Relaxed structures: In0.375Ga0.625As0.6875Sb0.3125/In0.1875Al0.6875Ga0.125Sb on GaAs0.125Sb0.875(001)

Each layer is strained to the substrate's lattice, and an alloy is one quasirandom cell.

Bulk In0.375Ga0.625As0.6875Sb0.3125, strained in its (001) plane (11 As, 10 Ga, 6 In and 5 Sb atoms), relaxed in r2SCAN+rVV10:
32
Lattice="8.5588 0 0 0 8.5588 0 0 0 11.7215" pbc="T T T"
Ga 4.288 4.31 0.529
Ga 0 4.435 0.557
Ga 4.361 8.51 0.618
In 8.466 8.421 0.661
Sb 2.139 4.398 2.062
Sb 6.426 4.379 2.064
As 6.308 8.42 2.172
Sb 2.237 8.452 2.178
In 6.467 2.064 3.61
In 2.065 2.18 3.704
Ga 6.373 6.451 3.699
Ga 2.181 6.387 3.78
As 8.544 6.434 5.042
As 4.293 6.327 5.143
As 8.522 2.123 5.229
Sb 4.294 2.234 5.314
In 8.543 4.327 6.673
Ga 4.295 4.426 6.727
In 4.281 8.418 6.738
In 0.002 8.51 6.7
As 2.251 4.328 8.142
As 6.31 4.331 8.145
As 2.147 8.525 8.249
As 6.416 8.526 8.248
Ga 2.272 2.158 9.487
Ga 6.303 2.174 9.466
Ga 6.393 6.397 9.537
Ga 2.175 6.408 9.555
As 8.55 6.346 10.785
Sb 8.554 2.226 10.864
As 4.3 6.428 10.913
As 4.305 2.124 10.954

Bulk In0.1875Al0.6875Ga0.125Sb, strained in its (001) plane (11 Al, 2 Ga, 3 In and 16 Sb atoms), relaxed in r2SCAN+rVV10:
32
Lattice="8.5588 0 0 0 8.5588 0 0 0 12.7792" pbc="T T T"
Al 4.306 4.311 0.794
Al 8.532 4.317 0.794
Al 4.309 8.526 0.795
In 8.53 8.526 0.796
Sb 2.137 4.366 2.32
Sb 6.422 4.294 2.416
Sb 2.223 8.474 2.397
Sb 6.335 8.554 2.493
In 2.147 2.158 4.014
Al 6.411 2.158 4.023
Al 2.147 6.402 4.016
Al 6.41 6.408 4.017
Sb 4.287 6.406 5.587
Sb 8.548 6.421 5.582
Sb 4.359 2.148 5.687
Sb 8.482 2.133 5.679
Al 4.304 4.309 7.192
Al 8.532 4.308 7.197
Al 4.303 8.525 7.187
Ga 8.533 8.525 7.192
Sb 2.149 4.363 8.705
Sb 2.134 8.474 8.714
Sb 6.407 4.287 8.788
Sb 6.422 8.549 8.794
In 2.157 2.146 10.368
Al 6.401 2.147 10.36
Ga 2.158 6.409 10.352
Al 6.408 6.411 10.354
Sb 0.003 6.339 11.871
Sb 4.286 6.421 11.946
Sb 8.471 2.225 11.981
Sb 4.366 2.136 12.057

A superlattice of the two layers (17 Al, 15 As, 17 Ga, 14 In and 33 Sb atoms), relaxed in r2SCAN:
96
Lattice="8.5588 0 0 0 8.5588 0 0 0 36.7443" pbc="T T T"
Ga 8.549 4.376 0.548
Ga 4.292 4.324 0.652
Ga 4.396 8.488 0.721
In 8.458 8.469 0.702
Sb 2.104 4.384 2.104
Sb 6.456 4.394 2.126
Sb 2.233 8.45 2.221
As 6.335 8.406 2.257
In 6.467 2.071 3.659
In 2.056 2.172 3.756
Ga 2.155 6.381 3.817
Ga 6.4 6.446 3.775
As 8.551 6.434 5.113
As 4.285 6.324 5.169
As 8.517 2.121 5.278
Sb 4.29 2.242 5.351
In 8.543 4.321 6.719
In 0.003 8.514 6.749
Ga 4.29 4.434 6.761
In 4.278 8.418 6.759
As 2.252 4.328 8.173
As 6.304 4.332 8.174
As 2.151 8.527 8.278
As 6.41 8.525 8.275
Ga 2.271 2.159 9.508
Ga 6.297 2.173 9.487
Ga 2.172 6.409 9.576
Ga 6.389 6.397 9.561
As 8.549 6.342 10.804
Sb 8.553 2.239 10.877
As 4.294 6.436 10.927
As 4.298 2.119 10.967
Ga 4.282 4.309 12.235
Ga 0.002 4.44 12.308
In 8.467 8.43 12.374
Ga 4.35 8.513 12.357
Sb 2.162 4.401 13.792
Sb 6.399 4.379 13.776
As 6.316 8.435 13.88
Sb 2.218 8.459 13.912
In 6.443 2.071 15.326
In 2.07 2.189 15.437
Ga 6.36 6.462 15.382
Ga 2.188 6.392 15.504
As 8.515 6.35 16.723
As 8.505 2.224 16.937
As 4.32 6.416 16.881
Sb 4.292 2.148 17.072
Al 8.504 4.342 18.213
In 8.534 8.503 18.281
Al 4.322 4.442 18.388
Al 4.301 8.401 18.371
Sb 2.087 4.418 19.798
Sb 6.465 4.319 19.932
Sb 2.198 8.433 19.925
Sb 6.357 8.536 20.006
In 2.143 2.179 21.453
Al 6.417 2.162 21.5
Al 6.441 6.409 21.538
Al 2.109 6.389 21.553
Sb 8.492 2.135 23.145
Sb 4.351 2.151 23.142
Sb 4.289 6.399 23.065
Sb 8.541 6.42 23.122
Al 4.303 8.528 24.646
Al 4.306 4.301 24.66
Al 8.532 4.289 24.686
Ga 8.538 8.544 24.678
Sb 2.155 4.357 26.173
Sb 2.141 8.476 26.177
Sb 6.404 4.279 26.257
Sb 6.42 8.551 26.257
In 2.157 2.14 27.826
Al 6.409 2.143 27.816
Ga 2.158 6.41 27.806
Al 6.415 6.408 27.81
Sb 0.008 6.333 29.332
Sb 8.475 2.222 29.436
Sb 4.287 6.423 29.387
Sb 4.371 2.125 29.487
Al 4.298 4.297 30.978
Al 8.546 4.307 31.032
Al 4.316 8.53 31.005
In 8.526 8.525 31.028
Sb 2.168 4.332 32.541
Sb 6.395 4.282 32.595
Sb 2.238 8.49 32.602
Sb 6.324 0.003 32.715
Al 6.385 2.178 34.229
Al 2.204 6.402 34.181
Al 6.376 6.384 34.186
In 2.181 2.139 34.271
Sb 0.005 6.377 35.63
Sb 8.461 2.197 35.848
Sb 4.299 6.413 35.812
Sb 4.389 2.122 35.967
